Relaxed structures: Nb2C

In Nb2C, one Nb atom in 18 was replaced by Na, Mg or Sn. All runs used one cell of 27 atoms, in which the atoms and the lattice relaxed.

Na substituting for Nb in Nb2C (P-31m), 1 in 18, relaxed in r2SCAN:
27
Lattice="-2.6826 4.7165 4.9531 -2.6826 -4.7165 4.9531 5.4697 0 5.0105" pbc="T T T"
Nb -1.797 -3.146 3.692
Nb -1.763 0 3.701
Nb 3.54 0 3.727
Nb -1.797 3.146 3.692
Nb 0.95 -1.627 3.764
Nb 0.95 1.627 3.764
C 0.04 0 4.979
Nb -0.856 -1.604 6.193
Nb 1.871 0 6.238
Nb -0.856 1.604 6.193
C -2.667 -1.592 7.409
C -2.667 1.592 7.409
C 0.065 -3.063 7.535
C 2.778 -1.567 7.477
C 2.778 1.567 7.477
C 0.065 3.063 7.535
Nb -1.707 0 8.574
Nb 1.01 -1.55 8.763
Nb 1.01 1.55 8.763
C -0.001 0 9.997
Na -3.521 0 11.102
Nb 1.883 -3.136 11.169
Nb -0.847 -1.599 11.234
Nb 1.931 0 11.197
Nb -0.847 1.599 11.234
Nb 1.883 3.136 11.169
C 0.034 0 14.849

Na substituting for Nb in Nb2C (P-31m), 1 in 18, relaxed in PBEsol:
27
Lattice="-2.6621 4.677 4.9243 -2.6621 -4.677 4.9243 5.4281 0 4.9814" pbc="T T T"
Nb -1.789 -3.118 3.666
Nb 0.939 -1.609 3.737
Nb -1.744 0 3.677
Nb 3.516 0 3.71
Nb 0.939 1.609 3.737
Nb -1.789 3.118 3.666
C 5.355 0 4.916
C 0.041 0 4.95
Nb -0.846 -1.586 6.165
Nb 1.853 0 6.205
Nb -0.846 1.586 6.165
C -2.647 -1.576 7.372
C 2.758 -1.554 7.431
C -2.647 1.576 7.372
C 2.758 1.554 7.431
C 0.063 -3.041 7.485
C 0.063 3.041 7.485
Nb -1.693 0 8.533
Nb 1.001 -1.535 8.706
Nb 1.001 1.535 8.706
C 0.013 0 9.936
Na -3.493 0 11.029
Nb 1.869 -3.109 11.11
Nb 1.909 0 11.135
Nb 1.869 3.109 11.11
Nb -0.837 -1.581 11.168
Nb -0.837 1.581 11.168

Mg substituting for Nb in Nb2C (P-31m), 1 in 18, relaxed in r2SCAN:
27
Lattice="-2.6907 4.7099 4.9521 -2.6907 -4.7099 4.9521 5.435 0 4.9814" pbc="T T T"
Nb -1.789 -3.137 3.713
Nb 0.939 -1.609 3.741
Nb -1.783 0 3.702
Nb 3.549 0 3.723
Nb 0.939 1.609 3.741
Nb -1.789 3.137 3.713
C 0.022 0 4.971
C 5.413 0 4.963
Nb -0.882 -1.611 6.171
Nb 1.85 0 6.217
Nb -0.882 1.611 6.171
C -2.682 -1.578 7.412
C 2.74 -1.573 7.45
C -2.682 1.578 7.412
C 2.74 1.573 7.45
C 0.023 -3.102 7.479
C 0.023 3.102 7.479
Nb -1.763 0 8.597
Nb 0.965 -1.563 8.724
Nb 0.965 1.563 8.724
C -0.01 0 9.958
Nb 1.844 -3.124 11.147
Mg -3.574 0 11.136
Nb 1.844 3.124 11.147
Nb -0.889 -1.586 11.196
Nb 1.886 0 11.157
Nb -0.889 1.586 11.196

Mg substituting for Nb in Nb2C (P-31m), 1 in 18, relaxed in PBEsol:
27
Lattice="-2.6706 4.6707 4.9253 -2.6706 -4.6707 4.9253 5.3933 0 4.9539" pbc="T T T"
Nb -1.78 -3.111 3.687
Nb 0.929 -1.592 3.718
Nb -1.763 0 3.678
Nb 3.525 0 3.707
Nb 0.929 1.592 3.718
Nb -1.78 3.111 3.687
C 0.021 0 4.943
C 5.368 0 4.935
Nb -0.873 -1.592 6.146
Nb -0.873 1.592 6.146
Nb 1.83 0 6.187
C 0.022 -3.079 7.436
C -2.662 -1.564 7.376
C 2.719 -1.56 7.407
C -2.662 1.564 7.376
C 2.719 1.56 7.407
C 0.022 3.079 7.436
Nb -1.746 0 8.556
Nb 0.956 -1.548 8.67
Nb 0.956 1.548 8.67
C -0.001 0 9.9
Nb 1.828 -3.099 11.092
Nb -0.879 -1.569 11.136
Mg -3.546 0 11.071
Nb 1.865 0 11.101
Nb -0.879 1.569 11.136
Nb 1.828 3.099 11.092

Sn substituting for Nb in Nb2C (P-31m), 1 in 18, relaxed in r2SCAN:
27
Lattice="-2.6751 4.6906 4.9249 -2.6751 -4.6906 4.9249 5.5418 0 5.0301" pbc="T T T"
Nb -1.779 -3.1 3.698
Nb 0.988 -1.575 3.716
Nb -1.775 0 3.708
Nb 0.988 1.575 3.716
Nb -1.779 3.1 3.698
Nb 3.617 0 3.758
C 5.355 0 4.901
C 0.071 0 4.977
Nb -0.818 -1.624 6.155
Nb 1.936 0 6.221
Nb -0.818 1.624 6.155
C -2.632 -1.557 7.396
C -2.632 1.557 7.396
C 0.145 -3.046 7.507
C 2.851 -1.551 7.482
C 2.851 1.551 7.482
C 0.145 3.046 7.507
Nb -1.764 0 8.645
Nb 1.055 -1.543 8.738
Nb 1.055 1.543 8.738
C 0.087 0 9.966
Sn -3.586 0 11.021
Nb 1.979 -3.095 11.168
Nb -0.76 -1.593 11.195
Nb 2.033 0 11.162
Nb -0.76 1.593 11.195
Nb 1.979 3.095 11.168

Sn substituting for Nb in Nb2C (P-31m), 1 in 18, relaxed in PBEsol:
27
Lattice="-2.6556 4.6567 4.8991 -2.6556 -4.6567 4.8991 5.4897 0 4.9974" pbc="T T T"
Nb -1.771 -3.08 3.676
Nb 0.972 -1.564 3.694
Nb -1.753 0 3.68
Nb 3.58 0 3.733
Nb 0.972 1.564 3.694
Nb -1.771 3.08 3.676
C 0.068 0 4.947
C 5.312 0 4.878
Nb -0.816 -1.603 6.129
Nb -0.816 1.603 6.129
Nb 1.91 0 6.191
C -2.617 -1.545 7.36
C 2.819 -1.541 7.437
C -2.617 1.545 7.36
C 2.819 1.541 7.437
C 0.132 -3.028 7.459
C 0.132 3.028 7.459
Nb -1.739 0 8.596
Nb 1.04 -1.532 8.681
Nb 1.04 1.532 8.681
C 0.089 0 9.905
Sn -3.548 0 10.954
Nb 1.95 -3.075 11.108
Nb -0.761 -1.577 11.133
Nb 1.997 0 11.103
Nb -0.761 1.577 11.133
Nb 1.95 3.075 11.108
